Relaxed structures: amorphous Y66Zr34 oxynitride with 5% N

A learned potential made each cell by melting and quenching, and DFT then relaxed it at 0 K.

A cell of the glass, with its volume free (N3O59Y25Zr13), relaxed in r2SCAN+rVV10:
100
Lattice="11.1267 0 0 0 11.1267 0 0 0 11.1267" pbc="T T T"
Y 6.732 0.638 0.132
O 4.465 7.774 0.19
Zr 1.063 2.711 0.306
Zr 5.805 6.374 0.29
Y 9.121 5.516 0.532
O 9.427 9.166 0.477
O 5.363 2.32 0.674
Zr 0.057 8.132 0.657
O 1.899 7.034 0.821
O 7.838 3.895 1.139
O 3.289 10.386 1.136
O 7.507 7.045 1.233
O 8.5 0.632 1.335
O 10.974 1.339 1.31
O 10.835 4.049 1.286
O 2.349 1.842 1.598
Zr 3.105 8.459 1.711
O 5.172 5.614 1.999
Y 7.737 9.048 1.987
O 10.374 6.934 2.125
O 6.129 10.7 2.112
Y 9.22 2.469 2.247
Zr 6.112 3.75 2.287
O 1.111 9.05 2.393
Y 4.368 0.9 2.493
Y 1.254 0.173 2.587
Y 0.543 5.251 2.933
O 4.437 2.967 3.105
O 7.134 2.248 3.195
O 3.799 7.931 3.448
O 9.183 9.819 3.575
O 6.808 4.806 3.883
O 6.615 8.497 3.927
Y 7.436 0.191 3.96
O 1.455 3.622 3.958
O 3.047 10.841 3.978
Y 5.476 6.51 4.058
Y 10.742 8.423 4.058
O 9.963 4.357 4.172
N 0.516 0.507 4.643
O 9.144 1.65 4.581
O 5.466 0.574 4.792
Y 3.369 3.331 4.815
O 0.699 6.496 4.86
Y 4.752 9.574 4.876
O 9.216 7.129 4.964
Y 11.085 2.659 5.217
Y 7.524 3.262 5.259
O 3.852 5.392 5.412
Zr 10.125 5.607 5.835
Zr 1.96 10.881 5.842
O 5.415 3.271 5.91
O 5.286 7.751 6.02
Y 9.854 11.029 5.954
Y 7.547 7.993 6.051
O 7.883 10.157 6.063
O 2.745 1.674 6.227
Y 2.45 6.91 6.205
O 2.943 9.028 6.238
O 0.214 9.379 6.177
O 6.8 5.675 6.632
O 8.954 3.975 6.761
Y 5.034 1.428 6.968
O 0.484 4.367 7.015
O 7.642 1.61 7.133
O 10.676 1.623 7.186
Zr 5.002 4.85 7.194
O 5.239 10.418 7.234
O 9.431 6.491 7.624
O 3.761 3.341 8.033
O 3.925 6.391 8.014
Y 4.754 8.499 8.019
O 1.239 6.911 8.099
O 1.751 11.093 8.056
Y 1.624 2.364 8.179
O 7.083 8.419 8.209
Y 7.293 10.739 8.196
Zr 7.89 5.215 8.347
Zr 9.219 2.411 8.368
Y 0.658 9.048 8.389
O 6.251 3.976 8.69
O 9.56 9.734 8.733
Zr 11.046 5.446 8.899
O 5.453 1.155 9.278
O 2.921 8.773 9.307
N 9.39 4.238 9.434
O 8.378 1.092 9.665
O 0.044 1.878 9.822
Zr 8.51 8.305 9.785
Zr 4.647 2.967 9.94
O 1.398 4.523 9.977
Y 2.813 6.433 9.954
O 7.437 6.371 9.963
O 2.761 2.011 10.099
Y 2.719 10.797 10.127
N 10.389 7.023 10.228
O 4.513 4.994 10.506
O 7.162 9.729 10.476
O 0.759 9.888 10.663
Y 9.997 0.111 10.831

A cell of the glass, with its volume free (N3O59Y25Zr13), relaxed in r2SCAN+rVV10:
100
Lattice="11.2157 0 0 0 11.2157 0 0 0 11.2157" pbc="T T T"
Y 10.529 2.095 0.009
O 8.526 3.343 0.033
O 7.543 6.124 0.166
O 6.58 1.286 0.285
O 2.734 3.862 0.27
Zr 5.573 5.754 0.295
O 9.184 9.105 0.523
O 5.622 3.726 0.578
Zr 0.949 4.911 0.629
Y 8.098 10.902 0.905
Y 11.053 7.945 1.052
O 3.714 10.046 1.115
N 10.153 5.739 1.175
O 1.141 0.252 1.607
Zr 7.195 2.815 1.571
Y 2.713 2.059 1.724
Y 5.357 8.743 1.688
O 9.179 1.372 1.821
O 0.488 2.821 1.796
O 4.649 6.617 1.769
O 1.522 5.367 2.46
O 1.444 8.126 2.714
O 6.937 10.175 2.744
O 7.532 4.447 2.779
Zr 8.885 6.031 2.827
Zr 10.857 1.087 3.014
O 9.974 7.824 3.081
Y 2.468 9.983 3.183
O 6.387 2.094 3.32
Y 3.09 6.58 3.258
O 3.678 0.679 3.358
O 7.292 7.291 3.386
O 2.582 2.985 3.606
O 4.378 8.685 3.774
Y 5.661 0.153 4.049
Y 0.714 4.052 4.029
Y 8.504 9.127 4.03
O 10.3 2.522 4.231
O 1.147 0.384 4.323
O 9.789 11.055 4.315
Y 6.177 4.008 4.498
O 10.005 5.417 4.48
O 4.645 5.57 4.529
Y 0.265 7.377 4.724
Zr 2.787 1.559 5.138
O 1.83 5.862 5.067
Y 5.725 7.378 5.277
O 1.689 9.162 5.299
O 4.419 2.98 5.641
Y 8.966 1.551 5.719
O 10.084 8.762 5.703
O 7.039 0.384 5.836
O 7.401 8.673 5.848
Zr 0.128 10.438 5.914
O 4.282 0.214 5.987
O 1.621 3.108 5.957
O 7.573 5.775 6.138
O 7.325 3.156 6.247
Y 3.188 4.718 6.314
Zr 9.431 4.738 6.62
O 1.764 0.498 6.818
Y 5.61 1.781 6.98
O 10.226 3.008 6.957
O 4.866 5.958 7.116
O 10.631 6.283 7.093
O 4.94 8.701 7.145
O 10.163 0.376 7.164
Y 2.923 9.754 7.217
Y 8.829 7.663 7.274
Y 6.669 10.056 7.382
O 0.549 9.41 7.768
Y 0.859 2.199 7.873
Zr 6.635 5.04 7.897
O 2.708 7.532 8.208
O 2.776 3.382 8.4
O 6.851 7.053 8.485
N 8.466 4.543 8.575
O 8.421 9.391 8.556
O 5.756 3.269 8.674
Zr 4.61 7.314 8.721
N 6.17 0.525 8.787
Y 0.679 7.462 8.951
Y 10.319 10.49 9.161
O 3.64 10.174 9.349
Y 7.557 2.189 9.603
O 9.671 7.065 9.6
O 4.659 5.365 9.712
O 0.626 0.943 9.796
Zr 3.949 3.353 9.965
O 9.068 0.726 10.253
O 11.025 4.006 10.264
Y 7.723 8.128 10.338
Zr 5.146 11.168 10.402
Zr 9.282 5.214 10.479
O 0.519 9.218 10.465
O 5.359 7.674 10.631
O 3.704 1.433 10.831
Y 2.05 10.671 10.846
O 1.229 6.618 10.916
O 6.469 9.814 11.179

A cell of the glass, with its volume free (N3O59Y25Zr13), relaxed in r2SCAN+rVV10:
100
Lattice="11.2439 0 0 0 11.2439 0 0 0 11.2439" pbc="T T T"
Y 6.869 7.315 0.328
O 10.425 8.666 0.322
O 6.818 3.191 0.414
Zr 5.19 4.278 0.373
N 9.209 5.996 0.396
O 10.945 0.14 0.509
Y 11.104 4.675 0.453
Y 2.885 7.308 0.517
Zr 4.056 10.28 0.486
O 9.551 3.047 0.606
O 5 8.433 0.673
Y 2.668 2.121 1.325
O 8.479 10.998 1.438
O 6.148 5.61 1.656
O 0.907 7.636 1.664
O 2.74 9.54 1.738
Y 8.074 4.355 1.823
Zr 9.94 7.252 1.862
Y 0.594 9.804 1.94
O 4.493 0.368 1.959
Y 9.895 1.477 1.97
O 4.422 3.293 2.067
O 7.883 7.849 2.133
O 3.336 6.635 2.576
N 11.18 5.473 2.661
O 1 1.279 2.761
O 7.858 2.326 2.929
O 10.162 9.118 3.07
Y 5.711 1.857 3.197
Y 5.431 7.049 3.221
Y 8.114 9.657 3.261
Zr 1.552 6.799 3.512
Y 3.541 10.18 3.722
O 10.197 2.74 3.793
O 8.383 5.378 3.756
O 5.404 9.178 3.828
O 1.713 8.811 3.999
Zr 10.267 5.012 4.495
O 7.643 0.179 4.638
O 4.674 0.571 4.738
Zr 0.743 2.044 4.719
O 5.222 5.797 4.88
Zr 8.472 2.098 4.97
O 7.713 8.294 5.017
O 2.7 2.583 5.07
O 6.476 2.903 5.146
O 2.225 5.909 5.18
O 1.58 0.25 5.359
N 10.67 6.831 5.404
Y 7.161 5.304 5.687
O 0.346 3.928 5.801
Y 6.166 10.106 5.755
Y 3.739 4.459 5.877
Y 1.086 9.417 5.933
O 8.959 3.961 5.958
O 10.399 1.508 6.056
O 3.48 9.894 6.234
Zr 3.361 0.881 6.281
Zr 9.129 7.999 6.419
O 10.294 9.67 6.378
Y 0.958 6.078 7.014
O 8.042 1.712 7.093
Zr 6.147 2.408 7.232
O 5.775 4.463 7.228
O 5.363 0.369 7.345
O 7.811 9.751 7.256
O 3.925 2.53 7.418
O 7.69 6.68 7.354
Zr 10.3 3.257 7.477
Y 9.468 0.009 7.625
O 3.13 5.456 7.787
O 1.728 8.268 7.75
O 10.333 7.185 8.247
O 5.06 8.392 8.22
O 2.504 0.21 8.255
Zr 3.342 9.453 8.349
O 0.473 4.374 8.4
Y 5.187 6.178 8.497
O 10.413 1.745 8.839
O 8.903 4.017 8.782
Y 6.651 9.891 9.001
O 6.178 2.316 9.212
Y 8.689 6.066 9.259
O 10.748 10.246 9.33
Y 4.19 1.386 9.378
Y 2.355 4.487 9.624
O 8.184 0.165 9.673
Y 0.39 8.183 9.675
O 4.756 10.565 9.822
Y 0.779 0.787 9.964
Y 8.197 2.402 10.057
O 6.611 5.742 10.055
O 2.527 8.987 10.248
O 7.946 8.702 10.259
O 4.021 5.759 10.565
O 1.231 6.152 10.565
O 3.792 3.083 10.672
Zr 9.265 10.225 10.972
O 2.734 0.558 11.073
O 1.19 2.984 11.123

A cell of the glass, with its volume free (N3O59Y25Zr13), relaxed in r2SCAN+rVV10:
100
Lattice="11.1693 0 0 0 11.1693 0 0 0 11.1693" pbc="T T T"
Y 7.909 2.759 0.119
O 3.882 4.414 0.1
Y 7.457 6.064 0.079
O 7.525 0.507 0.343
Y 5.228 8.711 0.275
O 1.659 9.82 0.364
Y 3.223 0.383 0.455
Y 2.313 5.776 0.485
O 9.949 1.885 0.579
Y 10.893 10.927 0.667
O 0.602 4.36 1.003
O 0.675 7.263 1.041
O 3.625 7.403 1.235
O 1.299 1.301 1.37
Zr 10.362 5.92 1.437
O 8.784 4.311 1.453
Y 4.917 3.422 1.847
O 5.996 5.637 1.78
O 4.09 10.054 1.889
O 8.625 6.847 2.051
Zr 7.874 0.036 2.215
O 3.781 1.666 2.235
O 9.438 10.034 2.242
Y 2.152 8.805 2.299
O 6.689 9.477 2.256
Y 10.431 2.926 2.546
O 6.78 2.933 2.903
Y 4.336 6.526 3.135
Y 7.575 5.125 3.244
O 9.157 1.283 3.387
O 3.597 4.479 3.375
O 10.622 5.128 3.41
O 1.999 6.898 3.513
Y 8.302 8.435 3.5
O 1.329 10.701 3.461
Zr 2.421 1.259 3.614
Zr 5.124 10.029 3.687
O 0.728 2.306 4.027
O 3.872 8.516 4.045
O 6.777 0.244 4.137
Y 1.559 4.945 4.388
O 8.731 3.772 4.636
O 5.85 5.906 4.635
O 3.943 0.163 4.654
Zr 7.61 2.094 4.696
Y 10.776 0.169 4.837
O 6.492 8.845 4.931
O 8.334 6.673 4.965
O 9.296 9.61 5.081
O 3.041 2.569 5.5
Zr 9.802 5.252 5.567
Y 2.364 7.907 5.568
Y 4.483 4.379 5.665
O 0.003 6.831 5.67
O 6.154 2.808 5.959
N 2.852 5.816 6.085
N 0.795 9.559 6.054
O 8.634 1.124 6.242
O 0.271 4.274 6.2
Zr 6.422 7.175 6.226
Y 4.537 1.18 6.536
Zr 10.327 8.468 6.485
Y 7.586 10.31 6.459
O 0.366 1.133 6.768
O 4.549 8.036 6.907
Y 1.576 2.955 7.203
O 5.747 5.546 7.322
O 7.877 8.235 7.321
O 8.932 4.99 7.404
O 5.654 10.672 7.444
O 3.015 0.146 7.708
O 10.047 10.106 7.815
Zr 1.109 10.644 7.793
Y 7.115 3.815 7.972
O 3.544 3.943 8.072
Y 3.621 6.237 8.2
Y 9.737 1.168 8.301
Zr 4.159 9.509 8.419
O 5.521 2.049 8.464
O 10.377 7.619 8.469
O 2.123 8.922 8.483
O 0.01 3.249 8.841
Y 10.656 5.399 8.787
O 7.913 10.683 8.866
O 8.112 2.25 9.207
Zr 8.735 8.85 9.281
O 0.281 0.46 9.623
O 1.615 6.117 9.601
O 4.387 7.816 9.614
Zr 6.34 0.561 9.652
Zr 4.332 3.143 9.782
O 2.775 2 10.09
O 6.71 4.422 10.052
Y 0.79 8.233 10.139
N 4.809 10.502 10.173
O 7.249 8.078 10.473
O 9.647 5.933 10.645
O 10.09 9.248 10.652
Y 0.744 2.541 10.769
O 5.561 2.113 11.145

A cell of the glass, with its volume free (N3O59Y25Zr13), relaxed in r2SCAN+rVV10:
100
Lattice="11.0832 0 0 0 11.0832 0 0 0 11.0832" pbc="T T T"
Y 6.855 7.845 0.462
O 2.337 8.971 0.569
Y 9.451 10.359 0.554
Y 1.738 0.167 0.651
Y 0.935 3.828 0.927
O 9.566 1.402 1.213
O 5.351 1.303 1.322
O 9.267 8.16 1.258
O 5.214 4.363 1.384
O 0.225 6.017 1.398
Y 3.872 6.149 1.503
Y 9.166 5.694 1.565
O 5.071 8.348 1.917
Zr 5.363 10.478 1.895
O 7.534 10.478 1.852
Y 7.429 1.802 1.98
O 1.699 1.931 1.982
N 0.15 10.179 1.99
O 3.35 10.765 2.108
Y 3.868 2.641 2.261
O 7.035 6.569 2.312
O 8.093 3.947 2.386
O 2.515 4.539 2.463
O 2.204 7.149 2.487
Zr 2.352 9.08 2.874
O 10.832 3.939 3.05
Zr 10.06 8.656 3.137
Y 10.859 1.11 3.151
Zr 6.422 4.844 3.254
Zr 1.006 5.656 3.442
O 5.959 2.845 3.59
O 10.113 6.636 3.735
O 8.59 1.335 3.851
O 4.715 5.887 3.9
Y 5.823 7.83 3.973
O 3.851 1.667 4.132
O 0.788 8.683 4.196
O 5.994 10.949 4.171
O 8.132 8.563 4.256
O 3.797 8.96 4.251
Y 9.002 3.474 4.429
O 9.961 10.366 4.4
Zr 7.942 10.574 4.731
O 1.273 0.433 4.802
N 7.513 5.155 4.99
O 1.927 3.653 5.203
Zr 5.608 1.729 5.264
O 1.685 6.31 5.255
Zr 2.51 1.802 5.518
Y 8.887 6.794 5.706
O 10.302 2.481 5.828
Y 3.509 5.187 5.759
Zr 0.407 9.946 5.794
O 7.353 2.517 5.996
O 5.824 8.239 6.073
Y 4.121 9.629 6.287
O 4.635 3.252 6.361
O 4.108 0.727 6.529
O 10.256 8.437 6.711
O 7.815 10.789 6.688
O 1.982 9.226 6.825
Y 0.525 3.788 7.001
Y 6.638 4.399 6.982
O 10.377 5.575 6.989
Y 8.87 1.629 7.329
Y 1.04 7.112 7.315
O 10.578 10.938 7.398
O 4.865 5.847 7.488
O 2.08 2.129 7.554
O 7.795 6.338 7.599
O 2.172 5.202 7.704
Y 6.138 7.568 8.111
O 5.068 9.536 8.326
O 5.931 1.532 8.453
Zr 4.043 1.937 8.46
O 10.473 2.613 8.543
Zr 9.785 9.291 8.585
O 7.962 3.72 8.653
Y 0.835 0.851 8.84
Y 9.232 5.532 9.045
O 2.373 7.52 9.139
O 10.575 7.413 9.198
Y 6.69 10.806 9.246
Zr 3.511 5.707 9.25
O 4.366 3.712 9.439
O 7.944 8.867 9.403
O 8.865 0.439 9.528
O 3.012 0.511 9.657
Y 3.809 9.024 10.044
O 0.025 9.959 9.993
N 4.985 6.896 10.257
Zr 9.457 2.404 10.429
Y 6.338 4.212 10.543
O 0.507 1.84 10.715
O 7.809 5.938 10.757
O 10.042 4.295 10.885
O 2.364 5.414 10.928
O 7.521 2.535 11.026
Y 0.911 7.471 10.968
O 5.669 9.91 10.985

A cell of the glass, with its volume free (N3O57Y25Zr12), relaxed in r2SCAN+rVV10:
97
Lattice="10.9148 0 0 0 10.9148 0 0 0 10.9148" pbc="T T T"
O 1.95 6.525 0.035
O 0.938 3.608 0.203
O 4.569 5.233 0.207
O 10.248 7.765 0.157
O 5.306 10.479 0.162
Zr 7.084 0.594 0.306
O 8.872 1.678 0.694
Zr 6.242 6.228 0.775
O 0.445 0.786 0.946
Y 1.205 8.73 0.964
N 3.493 2.532 1.07
O 6.258 2.278 1.179
Y 2.839 4.932 1.422
O 9.74 5.112 1.456
Y 8.472 8.44 1.564
Y 8.158 3.605 1.674
Y 4.682 9.102 1.963
O 2.732 9.958 1.995
O 7.762 10.604 2.144
Y 1.43 2.288 2.197
Zr 9.739 0.577 2.303
O 6.367 7.641 2.349
O 10.323 9.537 2.255
O 6.847 5.105 2.636
O 3.614 6.796 2.557
Zr 4.799 2.291 2.69
O 5.023 0.248 2.985
O 1.483 4.385 3.097
O 0.912 7.615 3.12
O 10.004 2.455 3.152
O 4.389 4.286 3.249
Y 10.623 5.724 3.384
O 9.082 7.46 3.418
O 0.823 0.332 3.687
Zr 5.257 6.112 3.677
O 3.009 2.018 3.838
O 6.769 2.393 3.825
Y 6.869 0.196 4.313
O 4.267 8.558 4.297
Zr 10.904 9.395 4.327
Zr 2.548 7.309 4.356
Y 3.123 10.772 4.382
O 9.199 10.857 4.449
Y 2.743 4.003 4.918
Y 10.779 1.636 5.232
Y 7.557 3.879 5.158
O 9.235 5.357 5.191
Zr 8.289 7.307 5.155
N 3.884 5.99 5.3
O 7.204 9.013 5.325
O 1.068 6.017 5.418
O 6.588 6.073 5.376
O 1.789 8.949 5.352
O 5.046 10.742 5.535
O 9.942 8.256 5.847
O 9.158 2.803 6.223
O 1.118 3.151 6.267
Y 5.247 8.647 6.334
O 0.095 10.713 6.261
O 2.893 0.653 6.644
O 4.179 3.123 6.55
O 7.07 1.027 6.66
Y 8.942 10.184 6.829
Y 10.451 4.495 6.955
Y 5.035 5.164 7.013
Zr 4.816 0.978 7.213
Y 0.752 7.253 7.259
O 6.991 4.104 7.393
Zr 8.056 2.218 8.019
O 7.758 8.663 7.965
Y 1.625 10.313 7.964
Y 2.44 3.073 8.136
O 2.64 7.8 8.082
O 4.932 10.026 8.058
O 5.369 7.004 8.24
O 10.691 9.056 8.298
O 1.101 5.131 8.359
O 9.695 6.459 8.45
O 9.385 0.846 8.464
O 3.831 4.745 8.804
O 9.401 3.716 8.968
Y 7.793 5.478 8.992
O 1.454 1.314 9.087
O 4.07 1.753 9.066
Zr 9.215 8.348 9.416
O 6.754 1.721 9.483
Zr 3.519 6.682 9.529
Y 6.083 8.871 9.533
Y 10.607 1.941 10.134
O 2.074 9.676 10.112
Y 5.141 3.212 10.361
Y 0.014 5.464 10.427
N 7.558 7.178 10.505
O 8.09 9.82 10.486
Y 3.111 0.495 10.755
O 7.081 4.475 10.755
O 4.722 7.755 10.887
